Relaxed surfaces of TiHf2N3 (P-3m1)

Miller indices refer to the conventional cell with roughly a = 3.1 Å, c = 7.7 Å. A slab's termination, or an adsorbate's site, needn't be the most stable one. Unless it was free, the lattice is the bulk crystal's, which may come from another functional.

A (01-12) slab (8 Hf, 12 N and 4 Ti atoms), relaxed in RPBE:
24
Lattice="3.1845 0 0 0 9.4846 0 0 0 21.8127" pbc="T T F"
N 0 3.126 7.472
N 0 6.338 7.481
N 0 9.425 7.529
Hf 1.592 1.463 7.649
Hf 1.592 4.785 7.592
Ti 1.592 7.903 7.755
N 1.592 4.725 9.704
N 1.592 1.523 9.751
Hf 0 6.366 9.797
N 1.592 7.966 9.759
Ti 0 9.473 9.836
Hf 0 3.106 9.864
Hf 1.592 7.982 11.949
Ti 1.592 1.615 11.977
Hf 1.592 4.723 12.016
N 0 0.08 12.062
N 0 3.122 12.054
N 0 6.364 12.109
Ti 0 3.186 14.057
Hf 0 0.14 14.164
Hf 0 6.303 14.22
N 1.592 1.664 14.284
N 1.592 4.751 14.332
N 1.592 7.963 14.341

A (01-12) slab with H added as an adsorbate (1 H, 16 Hf, 24 N and 8 Ti atoms), relaxed in RPBE with the first 24 atoms held:
49
Lattice="6.3691 0 0 0 9.4846 0 0 0 21.8127" pbc="T T F"
N 0 3.126 6.222
N 3.185 3.126 6.222
N 0 6.338 6.231
N 3.185 6.338 6.231
Hf 1.592 4.785 6.342
Hf 4.777 4.785 6.342
N 0 9.425 6.279
N 3.185 9.425 6.279
Hf 1.592 1.463 6.399
Hf 4.777 1.463 6.399
Ti 1.592 7.903 6.505
Ti 4.777 7.903 6.505
N 1.592 1.523 8.501
N 4.777 1.523 8.501
N 1.592 4.725 8.454
N 4.777 4.725 8.454
Hf 0 6.366 8.547
Hf 3.185 6.366 8.547
N 1.592 7.966 8.509
N 4.777 7.966 8.509
Hf 0 3.106 8.614
Hf 3.185 3.106 8.614
Ti 0 9.473 8.586
Ti 3.185 9.473 8.586
Ti 1.596 1.614 10.714
Ti 4.773 1.614 10.714
Hf 1.576 7.952 10.708
Hf 4.793 7.952 10.708
N 0 0.074 10.806
N 3.185 0.068 10.801
N 0 3.121 10.804
N 3.185 3.135 10.8
Hf 1.571 4.747 10.767
Hf 4.798 4.747 10.767
N 0 6.358 10.848
N 3.185 6.356 10.866
Ti 0 3.166 12.806
Ti 3.185 3.154 12.794
Hf 0 0.129 12.909
Hf 3.185 0.131 12.894
N 1.591 1.66 13.019
N 4.778 1.66 13.019
N 1.595 4.744 13.041
N 4.774 4.744 13.041
Hf 3.185 6.303 12.981
N 1.603 7.962 13.044
N 4.766 7.962 13.044
Hf 0 6.285 13.236
H 0 6.387 15.142
